Relaxed surfaces of SrCa2SiO5 (I4/mcm)

Miller indices refer to the conventional cell with roughly a = 6.5 Å, c = 10.6 Å. A slab's termination, or an adsorbate's site, needn't be the most stable one. Unless it was free, the lattice is the bulk crystal's, which may come from another functional.

A (100) slab with C added as an adsorbate (1 C, 12 Ca, 30 O, 6 Si and 6 Sr atoms, net moment 2 μB), relaxed in RPBE with the first 36 atoms held:
55
Lattice="6.7468 0 0 0 10.8032 0 0 0 26.3169" pbc="T T F"
Ca 5.272 0 6.846
Ca 1.475 5.402 6.846
O 4.571 2.012 7.4
O 2.176 3.39 7.4
O 2.176 7.414 7.4
O 4.571 8.791 7.4
Si 3.373 2.701 8.324
Si 3.373 8.102 8.324
O 6.585 0 8.498
O 0.162 5.402 8.498
Sr 0 2.701 8.639
Sr 0 8.102 8.639
O 2.7 1.566 9.337
O 4.047 3.835 9.337
O 4.047 6.968 9.337
O 2.7 9.237 9.337
Ca 4.564 0 9.995
Ca 2.183 5.402 9.995
Ca 1.365 0 10.307
Ca 5.382 5.402 10.307
O 5.83 1.719 10.954
O 0.917 3.683 10.954
O 0.917 7.12 10.954
O 5.83 9.084 10.954
O 3.373 0 11.908
Si 0 2.701 11.908
Sr 3.373 2.701 11.908
O 3.373 5.402 11.908
Si 0 8.102 11.908
Sr 3.373 8.102 11.908
O 0.917 1.719 12.863
O 5.83 3.683 12.863
O 5.83 7.12 12.863
O 0.917 9.084 12.863
Ca 5.382 0 13.509
Ca 1.365 5.402 13.509
Ca 4.633 5.462 13.84
Ca 2.172 10.771 13.847
O 2.695 7.041 14.322
O 3.979 1.628 14.388
O 4.021 9.286 14.462
O 2.751 3.853 15.036
Sr 0.013 8.03 15.185
Sr 0.143 2.676 15.274
O 6.51 5.293 15.253
O 0.154 10.799 15.314
Si 3.379 8.096 15.437
Si 3.573 2.419 15.766
C 2.82 4.821 16.09
O 4.613 7.421 16.308
O 2.162 8.72 16.382
O 2.343 1.707 16.565
O 4.864 2.936 16.617
Ca 5.075 5.289 16.961
Ca 1.358 10.634 17.053

A (100) slab with C added as an adsorbate (1 C, 12 Ca, 30 O, 6 Si and 6 Sr atoms, net moment 1.8 μB), relaxed in RPBE with the first 36 atoms held:
55
Lattice="6.7468 0 0 0 10.8032 0 0 0 26.3169" pbc="T T F"
Ca 5.272 0 6.846
Ca 1.475 5.402 6.846
O 4.571 2.012 7.4
O 2.176 3.39 7.4
O 2.176 7.414 7.4
O 4.571 8.791 7.4
Si 3.373 2.701 8.324
Si 3.373 8.102 8.324
O 6.585 0 8.498
O 0.162 5.402 8.498
Sr 0 2.701 8.639
Sr 0 8.102 8.639
O 2.7 1.566 9.337
O 4.047 3.835 9.337
O 4.047 6.968 9.337
O 2.7 9.237 9.337
Ca 4.564 0 9.995
Ca 2.183 5.402 9.995
Ca 1.365 0 10.307
Ca 5.382 5.402 10.307
O 5.83 1.719 10.954
O 0.917 3.683 10.954
O 0.917 7.12 10.954
O 5.83 9.084 10.954
O 3.373 0 11.908
Si 0 2.701 11.908
Sr 3.373 2.701 11.908
O 3.373 5.402 11.908
Si 0 8.102 11.908
Sr 3.373 8.102 11.908
O 0.917 1.719 12.863
O 5.83 3.683 12.863
O 5.83 7.12 12.863
O 0.917 9.084 12.863
Ca 5.382 0 13.509
Ca 1.365 5.402 13.509
Ca 2.177 0 13.813
Ca 4.5 5.402 13.832
O 4.088 1.591 14.434
O 2.616 3.798 14.376
O 2.614 7.007 14.375
O 4.087 9.212 14.435
Sr 6.718 2.611 15.278
Sr 6.719 8.19 15.278
Si 3.352 2.719 15.4
Si 3.352 8.083 15.4
O 0.143 10.801 15.396
O 0.113 5.4 15.488
O 4.515 3.56 16.228
O 4.516 7.238 16.223
O 2.229 1.971 16.354
O 2.231 8.828 16.357
C 0.284 5.4 16.782
Ca 1.543 10.802 17.024
Ca 4.67 5.4 17.403

A (100) slab (12 Ca, 30 O, 6 Si and 6 Sr atoms), relaxed in RPBE with the first 36 atoms held:
54
Lattice="6.7468 0 0 0 10.8032 0 0 0 26.3169" pbc="T T F"
Ca 5.272 0 6.846
Ca 1.475 5.402 6.846
O 4.571 2.012 7.4
O 2.176 3.39 7.4
O 2.176 7.414 7.4
O 4.571 8.791 7.4
Si 3.373 2.701 8.324
Si 3.373 8.102 8.324
O 6.585 0 8.498
O 0.162 5.402 8.498
Sr 0 2.701 8.639
Sr 0 8.102 8.639
O 2.7 1.566 9.337
O 4.047 3.835 9.337
O 4.047 6.968 9.337
O 2.7 9.237 9.337
Ca 4.564 0 9.995
Ca 2.183 5.402 9.995
Ca 1.365 0 10.307
Ca 5.382 5.402 10.307
O 5.83 1.719 10.954
O 0.917 3.683 10.954
O 0.917 7.12 10.954
O 5.83 9.084 10.954
O 3.373 0 11.908
Si 0 2.701 11.908
Sr 3.373 2.701 11.908
O 3.373 5.402 11.908
Si 0 8.102 11.908
Sr 3.373 8.102 11.908
O 0.917 1.719 12.863
O 5.83 3.683 12.863
O 5.83 7.12 12.863
O 0.917 9.084 12.863
Ca 5.382 0 13.509
Ca 1.365 5.402 13.509
Ca 2.184 0.001 13.824
Ca 4.565 5.402 13.818
O 4.046 1.568 14.479
O 2.703 3.84 14.485
O 2.699 6.966 14.485
O 4.042 9.238 14.48
Sr 6.742 2.699 15.181
Sr 0.004 8.098 15.181
O 6.582 5.398 15.32
O 0.163 10.8 15.318
Si 3.373 2.701 15.496
Si 3.374 8.102 15.496
O 2.172 2.011 16.416
O 4.57 3.382 16.428
O 4.575 7.418 16.421
O 2.175 8.788 16.423
Ca 5.265 5.401 16.971
Ca 1.475 10.801 16.971
